Relaxed structures from a DFT study of WF6 adsorbed on bare Ta(110)

They can include metastable forms and reference structures, such as a clean host or a free molecule. Learned potentials proposed many of the starting structures, and made any amorphous part.

A slab (F6Ta64W), relaxed in r2SCAN+rVV10 with the first 32 atoms held:
71
Lattice="11.4097 0 0 -3.8032 10.7572 0 0 0 28" pbc="T T F"
Ta 0.951 1.345 5
Ta 3.803 1.345 5
Ta 6.656 1.345 5
Ta 9.508 1.345 5
Ta 0 4.034 5
Ta 2.852 4.034 5
Ta 5.705 4.034 5
Ta 8.557 4.034 5
Ta -0.951 6.723 5
Ta 1.902 6.723 5
Ta 4.754 6.723 5
Ta 7.606 6.723 5
Ta -1.902 9.412 5
Ta 0.951 9.412 5
Ta 3.803 9.412 5
Ta 6.656 9.412 5
Ta 0 0 7.329
Ta 2.852 0 7.329
Ta 5.705 0 7.329
Ta 8.557 0 7.329
Ta -0.951 2.689 7.329
Ta 1.902 2.689 7.329
Ta 4.754 2.689 7.329
Ta 7.606 2.689 7.329
Ta -1.902 5.379 7.329
Ta 0.951 5.379 7.329
Ta 3.803 5.379 7.329
Ta 6.656 5.379 7.329
Ta -2.852 8.068 7.329
Ta 0 8.068 7.329
Ta 2.852 8.068 7.329
Ta 5.705 8.068 7.329
Ta 9.51 1.344 9.634
Ta 6.66 1.366 9.64
Ta 0.014 4.018 9.645
Ta 2.853 4.028 9.646
Ta 5.699 4.046 9.627
Ta 8.562 4.048 9.616
Ta -0.96 6.703 9.631
Ta 4.751 6.736 9.642
Ta 7.595 6.722 9.643
Ta 0.946 9.405 9.64
Ta 6.656 9.411 9.637
Ta 0.954 1.339 9.657
Ta 3.815 1.341 9.721
Ta 1.908 6.718 9.681
Ta -1.89 9.405 9.672
Ta 3.79 9.412 9.663
Ta 3.859 5.393 11.839
Ta 8.492 8.123 11.842
Ta 4.77 10.726 11.826
Ta 5.727 0.001 11.893
Ta 11.372 0.029 11.875
Ta 1.849 2.695 11.919
Ta 4.777 2.739 11.948
Ta 7.631 2.75 11.856
Ta 10.444 2.686 11.865
Ta 1.06 5.28 11.876
Ta 6.671 5.353 11.894
Ta 9.471 5.376 11.913
Ta -0.036 8.01 11.918
Ta 5.721 8.059 11.885
Ta 2.86 8.086 12.195
Ta -1.005 10.667 12.196
F -0.403 6.164 13.216
F 3.359 1.999 13.336
F 5.661 0.22 14.017
W 0.844 9.243 14.038
F 2.624 8.31 14.279
F -0.735 10.435 14.313
F 0.065 7.904 15.085

A slab (F6Ta64W), relaxed in r2SCAN+rVV10 with the first 32 atoms held:
71
Lattice="11.4097 0 0 -3.8032 10.7572 0 0 0 28" pbc="T T F"
Ta 0.951 1.345 5
Ta 3.803 1.345 5
Ta 6.656 1.345 5
Ta 9.508 1.345 5
Ta 0 4.034 5
Ta 2.852 4.034 5
Ta 5.705 4.034 5
Ta 8.557 4.034 5
Ta -0.951 6.723 5
Ta 1.902 6.723 5
Ta 4.754 6.723 5
Ta 7.606 6.723 5
Ta -1.902 9.412 5
Ta 0.951 9.412 5
Ta 3.803 9.412 5
Ta 6.656 9.412 5
Ta 0 0 7.329
Ta 2.852 0 7.329
Ta 5.705 0 7.329
Ta 8.557 0 7.329
Ta -0.951 2.689 7.329
Ta 1.902 2.689 7.329
Ta 4.754 2.689 7.329
Ta 7.606 2.689 7.329
Ta -1.902 5.379 7.329
Ta 0.951 5.379 7.329
Ta 3.803 5.379 7.329
Ta 6.656 5.379 7.329
Ta -2.852 8.068 7.329
Ta 0 8.068 7.329
Ta 2.852 8.068 7.329
Ta 5.705 8.068 7.329
Ta 0.954 1.338 9.635
Ta 3.81 1.341 9.645
Ta -0.002 4.016 9.627
Ta 8.57 4.031 9.631
Ta -0.945 6.715 9.646
Ta 1.883 6.708 9.622
Ta 4.711 6.706 9.612
Ta -1.884 9.406 9.638
Ta 3.849 9.43 9.641
Ta 6.691 9.431 9.622
Ta 6.652 1.344 9.682
Ta 9.505 1.323 9.717
Ta 2.842 4.049 9.665
Ta 5.717 4.039 9.655
Ta 7.62 6.707 9.666
Ta 0.955 9.416 9.661
Ta 4.662 2.78 11.836
Ta 0.956 5.354 11.838
Ta 5.823 7.957 11.807
Ta 2.837 0.02 11.908
Ta 5.644 0.11 11.93
Ta 1.883 2.702 11.867
Ta 7.596 2.733 11.889
Ta -1.868 5.3 11.889
Ta 6.721 5.265 11.909
Ta -2.698 8.028 11.897
Ta -0.089 8.096 11.892
Ta 2.781 8.155 11.858
Ta -3.739 10.696 11.89
Ta -0.923 2.631 11.962
Ta 3.757 5.481 12.118
Ta 4.806 10.538 12.141
F 10.101 0.981 13.335
F 7.193 1.074 13.268
W 4.341 7.953 13.908
F 6.315 7.523 13.987
F 2.375 8.283 14.098
F 4.053 5.984 14.196
F 4.645 9.842 14.342

A slab (F6Ta64W), relaxed in r2SCAN+rVV10 with the first 32 atoms held:
71
Lattice="11.4097 0 0 -3.8032 10.7572 0 0 0 28" pbc="T T F"
Ta 0.951 1.345 5
Ta 3.803 1.345 5
Ta 6.656 1.345 5
Ta 9.508 1.345 5
Ta 0 4.034 5
Ta 2.852 4.034 5
Ta 5.705 4.034 5
Ta 8.557 4.034 5
Ta -0.951 6.723 5
Ta 1.902 6.723 5
Ta 4.754 6.723 5
Ta 7.606 6.723 5
Ta -1.902 9.412 5
Ta 0.951 9.412 5
Ta 3.803 9.412 5
Ta 6.656 9.412 5
Ta 0 0 7.329
Ta 2.852 0 7.329
Ta 5.705 0 7.329
Ta 8.557 0 7.329
Ta -0.951 2.689 7.329
Ta 1.902 2.689 7.329
Ta 4.754 2.689 7.329
Ta 7.606 2.689 7.329
Ta -1.902 5.379 7.329
Ta 0.951 5.379 7.329
Ta 3.803 5.379 7.329
Ta 6.656 5.379 7.329
Ta -2.852 8.068 7.329
Ta 0 8.068 7.329
Ta 2.852 8.068 7.329
Ta 5.705 8.068 7.329
Ta 6.659 1.332 9.648
Ta 0.962 1.366 9.632
Ta 3.821 1.351 9.638
Ta 0.001 4.049 9.633
Ta 2.864 4.036 9.627
Ta 5.723 4.027 9.628
Ta 1.906 6.718 9.627
Ta 4.746 6.689 9.6
Ta 6.652 9.409 9.631
Ta 9.505 1.333 9.666
Ta 8.57 4.029 9.658
Ta -0.943 6.727 9.655
Ta 7.609 6.719 9.691
Ta -1.929 9.4 9.68
Ta 0.936 9.403 9.68
Ta 3.808 9.395 9.666
Ta 2.792 0.012 11.779
Ta 7.558 2.655 11.846
Ta 10.45 2.706 11.823
Ta 5.66 8.014 11.832
Ta 5.673 0.026 11.935
Ta 1.92 2.7 11.861
Ta 4.744 2.728 11.884
Ta -1.779 5.355 11.895
Ta 1.019 5.356 11.883
Ta 3.839 5.368 11.899
Ta 0.016 8.024 11.95
Ta 2.863 8.001 11.879
Ta 0.005 0.041 11.98
Ta 6.686 5.334 11.957
Ta 4.723 10.721 12.123
Ta 8.543 8.072 12.186
F 8.166 6.02 13.336
F 1.509 9.066 13.281
W 6.4 9.148 14.048
F 11.314 0.072 14.063
F 4.923 10.494 14.239
F 8.219 8.366 14.302
F 5.574 7.846 15.099

A slab (F6Ta64W), relaxed in r2SCAN+rVV10 with the first 32 atoms held:
71
Lattice="11.4097 0 0 -3.8032 10.7572 0 0 0 28" pbc="T T F"
Ta 0.951 1.345 5
Ta 3.803 1.345 5
Ta 6.656 1.345 5
Ta 9.508 1.345 5
Ta 0 4.034 5
Ta 2.852 4.034 5
Ta 5.705 4.034 5
Ta 8.557 4.034 5
Ta -0.951 6.723 5
Ta 1.902 6.723 5
Ta 4.754 6.723 5
Ta 7.606 6.723 5
Ta -1.902 9.412 5
Ta 0.951 9.412 5
Ta 3.803 9.412 5
Ta 6.656 9.412 5
Ta 0 0 7.329
Ta 2.852 0 7.329
Ta 5.705 0 7.329
Ta 8.557 0 7.329
Ta -0.951 2.689 7.329
Ta 1.902 2.689 7.329
Ta 4.754 2.689 7.329
Ta 7.606 2.689 7.329
Ta -1.902 5.379 7.329
Ta 0.951 5.379 7.329
Ta 3.803 5.379 7.329
Ta 6.656 5.379 7.329
Ta -2.852 8.068 7.329
Ta 0 8.068 7.329
Ta 2.852 8.068 7.329
Ta 5.705 8.068 7.329
Ta 0.973 1.349 9.611
Ta 3.834 1.321 9.641
Ta 6.671 1.338 9.644
Ta 9.51 1.367 9.642
Ta 2.853 4.015 9.636
Ta -0.952 6.727 9.629
Ta 1.901 6.71 9.644
Ta 4.741 6.709 9.638
Ta -1.891 9.407 9.63
Ta 6.656 9.432 9.635
Ta 0 4.043 9.678
Ta 5.703 4.028 9.675
Ta 8.549 4.039 9.655
Ta 7.59 6.722 9.672
Ta 0.968 9.393 9.661
Ta 3.805 9.395 9.696
Ta 0.052 0.06 11.824
Ta 8.561 0.059 11.833
Ta 9.445 5.427 11.834
Ta 8.543 8.079 11.828
Ta 1.953 2.592 11.909
Ta 4.875 2.575 11.873
Ta 7.667 2.675 11.9
Ta 3.761 5.314 11.932
Ta 0.877 5.46 11.926
Ta -0.064 8.073 11.9
Ta 5.698 8.095 11.913
Ta -0.905 10.723 11.876
Ta 1.93 10.733 11.9
Ta -0.913 2.698 11.952
Ta 6.609 5.387 12.203
Ta 2.776 7.962 12.187
F 3.409 3.526 13.215
F 0.652 3.731 13.269
W 4.608 6.605 14.042
F 5.741 8.264 14.028
F 6.352 5.611 14.289
F 3.114 7.939 14.278
F 3.738 5.323 15.094

A slab (F6Ta64W), relaxed in r2SCAN+rVV10 with the first 32 atoms held:
71
Lattice="11.4097 0 0 -3.8032 10.7572 0 0 0 28" pbc="T T F"
Ta 0.951 1.345 5
Ta 3.803 1.345 5
Ta 6.656 1.345 5
Ta 9.508 1.345 5
Ta 0 4.034 5
Ta 2.852 4.034 5
Ta 5.705 4.034 5
Ta 8.557 4.034 5
Ta -0.951 6.723 5
Ta 1.902 6.723 5
Ta 4.754 6.723 5
Ta 7.606 6.723 5
Ta -1.902 9.412 5
Ta 0.951 9.412 5
Ta 3.803 9.412 5
Ta 6.656 9.412 5
Ta 0 0 7.329
Ta 2.852 0 7.329
Ta 5.705 0 7.329
Ta 8.557 0 7.329
Ta -0.951 2.689 7.329
Ta 1.902 2.689 7.329
Ta 4.754 2.689 7.329
Ta 7.606 2.689 7.329
Ta -1.902 5.379 7.329
Ta 0.951 5.379 7.329
Ta 3.803 5.379 7.329
Ta 6.656 5.379 7.329
Ta -2.852 8.068 7.329
Ta 0 8.068 7.329
Ta 2.852 8.068 7.329
Ta 5.705 8.068 7.329
Ta 0.95 1.339 9.636
Ta 3.808 1.344 9.65
Ta 6.66 1.346 9.63
Ta 9.507 1.343 9.637
Ta -0.007 4.032 9.631
Ta 5.7 4.038 9.644
Ta 8.56 4.03 9.632
Ta 4.743 6.731 9.649
Ta 7.609 6.719 9.648
Ta -1.894 9.407 9.641
Ta 3.804 9.419 9.632
Ta 6.659 9.414 9.637
Ta 2.841 4.042 9.651
Ta -0.941 6.721 9.658
Ta 1.887 6.734 9.74
Ta 0.956 9.402 9.665
Ta 5.699 0.028 11.847
Ta 3.843 5.354 11.843
Ta 2.822 0.001 11.874
Ta 11.391 0.011 11.882
Ta -0.94 2.696 11.868
Ta 1.904 2.665 11.864
Ta 4.783 2.697 11.888
Ta 7.614 2.683 11.877
Ta 6.662 5.347 11.886
Ta 9.489 5.377 11.853
Ta -2.859 8.091 11.873
Ta 5.722 8.069 11.866
Ta 4.751 10.74 11.87
Ta -0.063 8.104 12.042
Ta 0.884 5.27 12.055
Ta 2.936 8.163 12.059
F 1.198 5.634 14.113
F 2.66 7.767 14.119
F 0.211 7.958 14.162
W 1.38 7.08 15.495
F 2.857 6.217 16.156
F -0.187 6.557 16.297
F 1.568 8.444 16.743

A slab (F6Ta64W), relaxed in r2SCAN+rVV10 with the first 32 atoms held:
71
Lattice="11.4097 0 0 -3.8032 10.7572 0 0 0 28" pbc="T T F"
Ta 0.951 1.345 5
Ta 3.803 1.345 5
Ta 6.656 1.345 5
Ta 9.508 1.345 5
Ta 0 4.034 5
Ta 2.852 4.034 5
Ta 5.705 4.034 5
Ta 8.557 4.034 5
Ta -0.951 6.723 5
Ta 1.902 6.723 5
Ta 4.754 6.723 5
Ta 7.606 6.723 5
Ta -1.902 9.412 5
Ta 0.951 9.412 5
Ta 3.803 9.412 5
Ta 6.656 9.412 5
Ta 0 0 7.329
Ta 2.852 0 7.329
Ta 5.705 0 7.329
Ta 8.557 0 7.329
Ta -0.951 2.689 7.329
Ta 1.902 2.689 7.329
Ta 4.754 2.689 7.329
Ta 7.606 2.689 7.329
Ta -1.902 5.379 7.329
Ta 0.951 5.379 7.329
Ta 3.803 5.379 7.329
Ta 6.656 5.379 7.329
Ta -2.852 8.068 7.329
Ta 0 8.068 7.329
Ta 2.852 8.068 7.329
Ta 5.705 8.068 7.329
Ta 0.953 1.348 9.641
Ta 3.805 1.336 9.626
Ta 6.662 1.342 9.648
Ta 9.512 1.351 9.634
Ta -0.009 4.032 9.626
Ta 2.847 4.026 9.627
Ta 8.55 4.038 9.636
Ta -0.955 6.728 9.648
Ta 7.602 6.728 9.646
Ta -1.897 9.418 9.634
Ta 0.957 9.407 9.637
Ta 3.809 9.41 9.645
Ta 6.661 9.421 9.621
Ta 5.702 4.034 9.68
Ta 1.902 6.721 9.681
Ta 4.754 6.723 9.759
Ta 2.837 0.026 11.877
Ta 8.543 0.016 11.853
Ta 4.78 2.594 11.862
Ta -0.923 2.685 11.877
Ta 1.923 2.72 11.882
Ta 7.66 2.693 11.881
Ta 9.501 5.348 11.885
Ta 0.852 5.37 11.863
Ta 6.719 5.351 11.913
Ta -2.834 8.06 11.854
Ta -0.015 8.12 11.882
Ta 2.804 8.12 11.912
Ta 1.874 10.741 11.885
Ta 7.596 10.743 11.862
Ta 3.709 5.245 11.968
Ta 5.813 8.22 12.055
F 5.265 5.35 13.613
F 3.284 6.75 13.61
F 5.501 7.783 14.06
W 4.554 6.447 15.297
F 6.211 5.868 15.834
F 3.454 7.817 15.829
F 3.884 5.502 16.73

A slab (F6Ta64W, net moment 1.7 μB), relaxed in r2SCAN+rVV10 with the first 32 atoms held:
71
Lattice="11.4097 0 0 -3.8032 10.7572 0 0 0 28" pbc="T T F"
Ta 0.951 1.345 5
Ta 3.803 1.345 5
Ta 6.656 1.345 5
Ta 9.508 1.345 5
Ta 0 4.034 5
Ta 2.852 4.034 5
Ta 5.705 4.034 5
Ta 8.557 4.034 5
Ta -0.951 6.723 5
Ta 1.902 6.723 5
Ta 4.754 6.723 5
Ta 7.606 6.723 5
Ta -1.902 9.412 5
Ta 0.951 9.412 5
Ta 3.803 9.412 5
Ta 6.656 9.412 5
Ta 0 0 7.329
Ta 2.852 0 7.329
Ta 5.705 0 7.329
Ta 8.557 0 7.329
Ta -0.951 2.689 7.329
Ta 1.902 2.689 7.329
Ta 4.754 2.689 7.329
Ta 7.606 2.689 7.329
Ta -1.902 5.379 7.329
Ta 0.951 5.379 7.329
Ta 3.803 5.379 7.329
Ta 6.656 5.379 7.329
Ta -2.852 8.068 7.329
Ta 0 8.068 7.329
Ta 2.852 8.068 7.329
Ta 5.705 8.068 7.329
Ta 0.952 1.347 9.64
Ta 3.804 1.338 9.625
Ta 6.662 1.34 9.648
Ta 9.511 1.351 9.634
Ta -0.008 4.033 9.626
Ta 2.849 4.028 9.63
Ta 8.551 4.037 9.635
Ta -0.957 6.728 9.649
Ta -1.897 9.418 9.633
Ta 0.956 9.408 9.638
Ta 3.808 9.409 9.647
Ta 6.662 9.422 9.616
Ta 5.705 4.035 9.675
Ta 1.903 6.723 9.681
Ta 7.601 6.726 9.651
Ta 4.755 6.725 9.761
Ta 2.838 0.028 11.875
Ta 8.537 0.021 11.854
Ta 4.773 2.607 11.857
Ta -0.923 2.687 11.876
Ta 1.921 2.713 11.881
Ta 7.654 2.695 11.881
Ta 6.713 5.341 11.92
Ta 9.497 5.347 11.884
Ta 0.862 5.365 11.859
Ta -2.828 8.06 11.854
Ta -0.016 8.118 11.882
Ta 2.797 8.121 11.919
Ta 1.872 10.74 11.887
Ta 7.592 10.739 11.861
Ta 3.723 5.254 11.954
Ta 5.827 8.236 12.061
F 3.224 6.74 13.643
F 5.299 5.365 13.701
F 5.565 7.848 14.087
W 4.568 6.499 15.259
F 3.665 7.935 15.975
F 3.61 5.185 16.176
F 6.073 6.013 16.228

A slab (F6Ta64W, net moment 1.5 μB), relaxed in rev-vdW-DF2 with the first 32 atoms held:
71
Lattice="11.4314 0 0 -3.8105 10.7776 0 0 0 28.0532" pbc="T T F"
Ta 0.953 1.348 5.01
Ta 3.81 1.348 5.01
Ta 6.669 1.348 5.01
Ta 9.526 1.348 5.01
Ta 0 4.042 5.01
Ta 2.857 4.042 5.01
Ta 5.716 4.042 5.01
Ta 8.573 4.042 5.01
Ta -0.953 6.736 5.01
Ta 1.906 6.736 5.01
Ta 4.763 6.736 5.01
Ta 7.621 6.736 5.01
Ta -1.906 9.43 5.01
Ta 0.953 9.43 5.01
Ta 3.81 9.43 5.01
Ta 6.669 9.43 5.01
Ta 0 0 7.343
Ta 2.857 0 7.343
Ta 5.716 0 7.343
Ta 8.573 0 7.343
Ta -0.953 2.694 7.343
Ta 1.906 2.694 7.343
Ta 4.763 2.694 7.343
Ta 7.621 2.694 7.343
Ta -1.906 5.389 7.343
Ta 0.953 5.389 7.343
Ta 3.81 5.389 7.343
Ta 6.669 5.389 7.343
Ta -2.857 8.083 7.343
Ta 0 8.083 7.343
Ta 2.857 8.083 7.343
Ta 5.716 8.083 7.343
Ta 3.811 1.341 9.647
Ta -0.006 4.04 9.647
Ta 6.674 9.439 9.633
Ta 0.954 1.349 9.657
Ta 6.672 1.343 9.665
Ta 9.527 1.352 9.653
Ta 2.855 4.038 9.653
Ta 5.714 4.046 9.693
Ta 8.566 4.045 9.658
Ta -0.958 6.739 9.665
Ta 1.909 6.737 9.693
Ta 7.613 6.739 9.672
Ta -1.901 9.434 9.653
Ta 0.957 9.425 9.658
Ta 3.815 9.424 9.672
Ta 4.764 6.738 9.77
Ta 2.846 0.02 11.893
Ta 8.557 0.021 11.879
Ta 4.769 2.628 11.873
Ta -0.932 2.691 11.893
Ta 1.915 2.711 11.897
Ta 7.655 2.697 11.898
Ta 0.886 5.374 11.873
Ta 6.725 5.352 11.947
Ta 9.513 5.365 11.901
Ta -2.834 8.076 11.878
Ta -0.011 8.118 11.897
Ta 2.802 8.126 11.947
Ta 1.886 10.758 11.901
Ta 7.609 10.763 11.879
Ta 3.735 5.284 11.975
Ta 5.825 8.24 12.053
F 5.323 5.365 13.765
F 3.282 6.812 13.767
F 5.587 7.902 14.138
W 4.633 6.555 15.325
F 6.229 6.119 16.168
F 3.694 7.913 16.174
F 3.697 5.232 16.274

A slab (F6Ta64W, net moment 1.6 μB), relaxed in vdW-DF2 with the first 32 atoms held:
71
Lattice="11.7143 0 0 -3.9048 11.0444 0 0 0 28.7476" pbc="T T F"
Ta 0.976 1.381 5.134
Ta 3.905 1.381 5.134
Ta 6.834 1.381 5.134
Ta 9.762 1.381 5.134
Ta 0 4.142 5.134
Ta 2.928 4.142 5.134
Ta 5.857 4.142 5.134
Ta 8.786 4.142 5.134
Ta -0.976 6.902 5.134
Ta 1.953 6.902 5.134
Ta 4.881 6.902 5.134
Ta 7.809 6.902 5.134
Ta -1.953 9.663 5.134
Ta 0.976 9.663 5.134
Ta 3.905 9.663 5.134
Ta 6.834 9.663 5.134
Ta 0 0 7.525
Ta 2.928 0 7.525
Ta 5.857 0 7.525
Ta 8.786 0 7.525
Ta -0.976 2.761 7.525
Ta 1.953 2.761 7.525
Ta 4.881 2.761 7.525
Ta 7.809 2.761 7.525
Ta -1.953 5.523 7.525
Ta 0.976 5.523 7.525
Ta 3.905 5.523 7.525
Ta 6.834 5.523 7.525
Ta -2.928 8.283 7.525
Ta 0 8.283 7.525
Ta 2.928 8.283 7.525
Ta 5.857 8.283 7.525
Ta 0.977 1.383 9.899
Ta 3.905 1.372 9.882
Ta 6.838 1.377 9.905
Ta 9.763 1.387 9.89
Ta -0.009 4.14 9.883
Ta 2.923 4.134 9.884
Ta 5.855 4.147 9.935
Ta 8.776 4.146 9.893
Ta -0.981 6.906 9.905
Ta 1.959 6.902 9.939
Ta 7.801 6.906 9.909
Ta -1.946 9.668 9.889
Ta 0.983 9.657 9.894
Ta 3.911 9.658 9.907
Ta 6.84 9.674 9.869
Ta 4.883 6.906 10.025
Ta 2.915 0.023 12.18
Ta 8.763 0.024 12.163
Ta 4.892 2.681 12.164
Ta -0.952 2.756 12.18
Ta 1.972 2.787 12.189
Ta 7.849 2.773 12.188
Ta 0.891 5.504 12.163
Ta 6.905 5.479 12.233
Ta 9.744 5.489 12.192
Ta -2.897 8.272 12.162
Ta -0.003 8.326 12.189
Ta 2.866 8.344 12.23
Ta 1.925 11.019 12.194
Ta 7.791 11.019 12.168
Ta 3.804 5.376 12.261
Ta 5.995 8.474 12.368
F 3.347 6.956 14.033
F 5.489 5.513 14.082
F 5.757 8.1 14.47
W 4.745 6.71 15.668
F 3.808 8.146 16.465
F 3.766 5.321 16.552
F 6.316 6.241 16.631

A slab (F6Ta64W), relaxed in rev-vdW-DF2 with the first 32 atoms held:
71
Lattice="11.4314 0 0 -3.8105 10.7776 0 0 0 28.0532" pbc="T T F"
Ta 0.953 1.348 5.01
Ta 3.81 1.348 5.01
Ta 6.669 1.348 5.01
Ta 9.526 1.348 5.01
Ta 0 4.042 5.01
Ta 2.857 4.042 5.01
Ta 5.716 4.042 5.01
Ta 8.573 4.042 5.01
Ta -0.953 6.736 5.01
Ta 1.906 6.736 5.01
Ta 4.763 6.736 5.01
Ta 7.621 6.736 5.01
Ta -1.906 9.43 5.01
Ta 0.953 9.43 5.01
Ta 3.81 9.43 5.01
Ta 6.669 9.43 5.01
Ta 0 0 7.343
Ta 2.857 0 7.343
Ta 5.716 0 7.343
Ta 8.573 0 7.343
Ta -0.953 2.694 7.343
Ta 1.906 2.694 7.343
Ta 4.763 2.694 7.343
Ta 7.621 2.694 7.343
Ta -1.906 5.389 7.343
Ta 0.953 5.389 7.343
Ta 3.81 5.389 7.343
Ta 6.669 5.389 7.343
Ta -2.857 8.083 7.343
Ta 0 8.083 7.343
Ta 2.857 8.083 7.343
Ta 5.716 8.083 7.343
Ta 0.972 1.352 9.631
Ta -1.895 9.427 9.65
Ta 6.667 9.448 9.65
Ta 3.838 1.324 9.661
Ta 6.682 1.342 9.658
Ta 9.524 1.37 9.656
Ta -0.005 4.047 9.701
Ta 2.858 4.024 9.661
Ta 5.715 4.04 9.692
Ta 8.561 4.05 9.68
Ta -0.954 6.738 9.652
Ta 1.904 6.725 9.665
Ta 4.748 6.723 9.663
Ta 7.599 6.736 9.691
Ta 0.972 9.41 9.684
Ta 3.812 9.413 9.71
Ta 0.047 0.058 11.844
Ta 8.562 8.096 11.848
Ta 8.576 0.058 11.851
Ta 1.947 2.608 11.935
Ta 4.877 2.59 11.889
Ta 7.67 2.681 11.915
Ta 9.46 5.437 11.867
Ta 0.875 5.475 11.939
Ta -0.059 8.093 11.918
Ta 5.71 8.113 11.931
Ta -0.913 10.754 11.895
Ta 1.932 10.759 11.914
Ta -0.934 2.703 11.965
Ta 3.764 5.336 11.962
Ta 6.616 5.401 12.201
Ta 2.791 7.991 12.19
F 3.417 3.523 13.265
F 0.632 3.732 13.313
W 4.62 6.631 14.082
F 5.77 8.293 14.064
F 6.365 5.614 14.318
F 3.11 7.967 14.308
F 3.73 5.351 15.139

A slab (F6Ta64W), relaxed in vdW-DF2 with the first 32 atoms held:
71
Lattice="11.7143 0 0 -3.9048 11.0444 0 0 0 28.7476" pbc="T T F"
Ta 0.976 1.381 5.134
Ta 3.905 1.381 5.134
Ta 6.834 1.381 5.134
Ta 9.762 1.381 5.134
Ta 0 4.142 5.134
Ta 2.928 4.142 5.134
Ta 5.857 4.142 5.134
Ta 8.786 4.142 5.134
Ta -0.976 6.902 5.134
Ta 1.953 6.902 5.134
Ta 4.881 6.902 5.134
Ta 7.809 6.902 5.134
Ta -1.953 9.663 5.134
Ta 0.976 9.663 5.134
Ta 3.905 9.663 5.134
Ta 6.834 9.663 5.134
Ta 0 0 7.525
Ta 2.928 0 7.525
Ta 5.857 0 7.525
Ta 8.786 0 7.525
Ta -0.976 2.761 7.525
Ta 1.953 2.761 7.525
Ta 4.881 2.761 7.525
Ta 7.809 2.761 7.525
Ta -1.953 5.523 7.525
Ta 0.976 5.523 7.525
Ta 3.905 5.523 7.525
Ta 6.834 5.523 7.525
Ta -2.928 8.283 7.525
Ta 0 8.283 7.525
Ta 2.928 8.283 7.525
Ta 5.857 8.283 7.525
Ta 0.996 1.385 9.867
Ta 3.934 1.355 9.9
Ta 6.848 1.376 9.899
Ta 9.761 1.405 9.894
Ta -0.005 4.148 9.939
Ta 2.924 4.118 9.896
Ta 5.852 4.139 9.934
Ta 8.772 4.152 9.913
Ta -0.976 6.906 9.888
Ta 1.953 6.889 9.901
Ta 4.867 6.89 9.897
Ta 7.788 6.905 9.928
Ta 0.998 9.641 9.918
Ta -1.94 9.661 9.886
Ta 6.836 9.684 9.888
Ta 3.91 9.646 9.956
Ta 0.06 0.062 12.136
Ta 8.801 0.071 12.14
Ta 9.69 5.574 12.149
Ta 8.774 8.299 12.136
Ta 5.017 2.636 12.173
Ta 2.003 2.652 12.218
Ta 7.869 2.758 12.201
Ta 0.904 5.62 12.227
Ta -0.056 8.289 12.206
Ta 5.852 8.308 12.213
Ta -0.929 11.016 12.185
Ta 1.989 11.009 12.198
Ta -0.958 2.764 12.251
Ta 3.87 5.485 12.253
Ta 6.794 5.534 12.498
Ta 2.847 8.176 12.486
F 3.524 3.597 13.56
F 0.672 3.828 13.615
W 4.728 6.781 14.437
F 5.897 8.489 14.386
F 3.182 8.151 14.646
F 6.519 5.742 14.657
F 3.827 5.473 15.513
